Relaxed structures: F-43m NbFeSb(110) on P21/m TiS3(001)

2 cells of NbFeSb(110) on 3 of TiS3(001), with [001] along [1-10]; the film is strained by +3.4% and −0.3% in the plane and −1.0% along its normal. The learned potential PET-MAD placed the film on the substrate, for up to three pairs of terminations. DFT then relaxed up to 6 Å on each side of the interface, with the rest of the substrate held and the rest of the film rigid, and the same atoms of each slab alone.

The interface (22 Fe, 22 Nb, 54 S, 22 Sb and 18 Ti atoms), relaxed in r2SCAN+rVV10:
138
Lattice="3.4028 4.9879 0 -6.8057 4.9879 0 0 0 60.48" pbc="T T F"
S -2.558 1.92 7.098
S 0.845 1.92 7.098
S -5.95 4.876 7.094
S -2.547 4.876 7.094
S 0.856 4.876 7.094
S -2.558 6.908 7.098
Ti -0.851 0.904 8.594
Ti -4.253 5.892 8.594
Ti -0.85 5.892 8.594
S -4.253 3.399 9.494
S -0.85 3.399 9.494
S -4.253 8.387 9.494
S -5.954 5.888 10.358
S -2.551 5.888 10.358
S 0.852 5.888 10.358
Ti -2.552 3.394 11.253
Ti 0.851 3.394 11.253
Ti -2.552 8.382 11.253
S -0.851 2.369 12.742
S -4.253 7.357 12.742
S -0.851 7.357 12.742
S -4.253 4.398 12.77
S -0.851 4.398 12.77
S 2.552 4.398 12.77
S -2.552 3.06 15.831
S 0.851 3.06 15.831
S -5.955 6.018 15.804
S -2.552 6.018 15.804
S 0.851 6.018 15.804
S -2.552 8.047 15.831
Ti -0.851 2.034 17.32
Ti -4.253 7.022 17.32
Ti -0.851 7.022 17.32
S -4.253 4.532 18.217
S -0.851 4.532 18.217
S 2.552 4.532 18.217
S -2.552 2.034 19.093
S 0.851 2.034 19.093
S -2.552 7.022 19.093
Ti -5.955 4.531 19.99
Ti -2.552 4.531 19.99
Ti 0.851 4.531 19.99
S -4.253 3.506 21.479
S -0.851 3.506 21.479
S -4.253 5.535 21.506
S -0.851 5.535 21.506
S 2.552 5.535 21.506
S -4.253 8.494 21.479
S -2.552 2.167 24.541
S 0.851 2.167 24.541
S -2.552 7.155 24.541
S -2.552 4.196 24.568
S 0.851 4.196 24.568
S -2.552 9.184 24.568
Ti -4.253 3.171 26.057
Ti -0.851 3.171 26.057
Ti -4.253 8.159 26.057
S 2.538 5.615 26.988
S -4.262 5.696 26.966
S -0.878 5.665 27.012
S -2.582 3.152 27.808
S 0.867 3.159 27.82
S -2.561 8.145 27.856
Ti -5.937 5.66 28.743
Ti 0.833 5.575 28.759
Ti -2.623 5.685 28.774
S -0.887 1.863 29.94
S -4.277 4.405 29.994
S -0.899 4.396 30.186
S -4.335 6.945 30.303
S 2.418 4.116 30.533
S -0.856 6.57 30.517
Nb 0.421 4.575 32.368
Sb -1.247 1.878 32.544
Nb -2.995 7.035 32.465
Sb -4.684 4.368 32.571
Fe -0.382 6.892 32.629
Fe -3.797 9.368 32.641
Fe -0.443 3.251 34.495
Fe -3.83 5.759 34.503
Nb 0.426 0.708 34.573
Nb -2.964 3.209 34.567
Sb 2.082 3.199 34.574
Sb -1.291 5.683 34.569
Sb -1.269 1.974 36.623
Sb -4.67 4.468 36.623
Nb 0.417 4.477 36.632
Fe 2.963 4.491 36.632
Nb -2.983 6.973 36.627
Fe -0.436 6.983 36.631
Nb 0.423 0.74 38.688
Nb -2.979 3.234 38.688
Fe -0.434 3.248 38.688
Sb 2.13 3.222 38.689
Fe -3.837 5.742 38.688
Sb -1.273 5.716 38.689
Sb -1.273 1.975 40.757
Sb -4.676 4.469 40.757
Nb 0.424 4.481 40.756
Fe 2.968 4.495 40.756
Nb -2.979 6.975 40.756
Fe -0.434 6.989 40.756
Nb 0.423 0.74 42.824
Nb -2.979 3.234 42.824
Fe -0.434 3.248 42.825
Sb 2.13 3.222 42.825
Fe -3.837 5.742 42.825
Sb -1.273 5.716 42.825
Sb -1.273 1.975 44.893
Sb -4.676 4.469 44.893
Nb 0.424 4.481 44.892
Fe 2.968 4.495 44.893
Nb -2.979 6.975 44.892
Fe -0.434 6.989 44.893
Nb 0.423 0.74 46.961
Nb -2.979 3.234 46.961
Fe -0.434 3.248 46.961
Sb 2.13 3.222 46.961
Fe -3.837 5.742 46.961
Sb -1.273 5.716 46.961
Nb 0.433 4.493 48.999
Fe 2.972 4.506 48.992
Nb -2.969 6.987 48.999
Fe -0.431 7 48.992
Sb -1.267 1.989 49.061
Sb -4.67 4.483 49.061
Sb 2.131 3.223 51.042
Sb -1.272 5.717 51.042
Fe -0.4 3.303 51.116
Fe -3.802 5.797 51.116
Nb 0.418 0.746 51.174
Nb -2.985 3.24 51.174
Nb 0.455 4.526 53.048
Fe 2.957 4.507 52.981
Nb -2.948 7.02 53.048
Fe -0.446 7.001 52.981
Sb -1.229 2.044 53.342
Sb -4.632 4.538 53.342

The strained slab of F-43m NbFeSb(110) alone (22 Fe, 22 Nb and 22 Sb atoms), relaxed in r2SCAN+rVV10:
66
Lattice="3.4028 4.9879 0 -6.8057 4.9879 0 0 0 34.56" pbc="T T F"
Sb -1.283 2.009 6.783
Sb -4.686 4.502 6.784
Fe 2.893 4.444 7.116
Nb 0.381 4.453 7.084
Nb -3.021 6.947 7.084
Fe -0.51 6.938 7.116
Nb 0.323 0.667 8.943
Nb -3.079 3.161 8.943
Fe -0.473 3.256 8.972
Fe -3.876 5.75 8.971
Sb 2.047 3.158 9.073
Sb -1.356 5.652 9.073
Sb -1.335 1.953 11.055
Sb -4.738 4.447 11.055
Nb 0.369 4.458 11.104
Fe 2.899 4.462 11.098
Nb -3.034 6.952 11.103
Fe -0.504 6.956 11.098
Nb 0.357 0.707 13.145
Nb -3.045 3.2 13.145
Fe -0.501 3.215 13.145
Sb 2.064 3.188 13.146
Fe -3.903 5.709 13.145
Sb -1.339 5.682 13.146
Sb -1.339 1.941 15.214
Sb -4.742 4.435 15.214
Nb 0.357 4.447 15.213
Fe 2.902 4.462 15.213
Nb -3.045 6.941 15.213
Fe -0.501 6.956 15.213
Nb 0.357 0.707 17.281
Nb -3.045 3.2 17.281
Fe -0.501 3.215 17.281
Sb 2.064 3.188 17.282
Fe -3.903 5.709 17.281
Sb -1.339 5.682 17.282
Sb -1.339 1.941 19.35
Sb -4.742 4.435 19.35
Nb 0.357 4.447 19.349
Fe 2.902 4.462 19.349
Nb -3.045 6.941 19.349
Fe -0.501 6.956 19.349
Nb 0.357 0.707 21.417
Nb -3.045 3.2 21.417
Fe -0.501 3.215 21.417
Sb 2.064 3.188 21.418
Fe -3.903 5.709 21.417
Sb -1.339 5.682 21.418
Fe 2.906 4.472 23.448
Fe -0.497 6.966 23.448
Sb -1.333 1.955 23.518
Sb -4.736 4.449 23.518
Nb 0.367 4.46 23.456
Nb -3.036 6.954 23.456
Sb 2.065 3.189 25.498
Sb -1.338 5.684 25.498
Nb 0.351 0.712 25.631
Nb -3.052 3.206 25.631
Fe -0.466 3.27 25.573
Fe -3.869 5.764 25.573
Fe 2.89 4.474 27.437
Fe -0.512 6.968 27.437
Nb 0.389 4.493 27.505
Nb -3.014 6.987 27.505
Sb -1.296 2.01 27.799
Sb -4.698 4.505 27.799
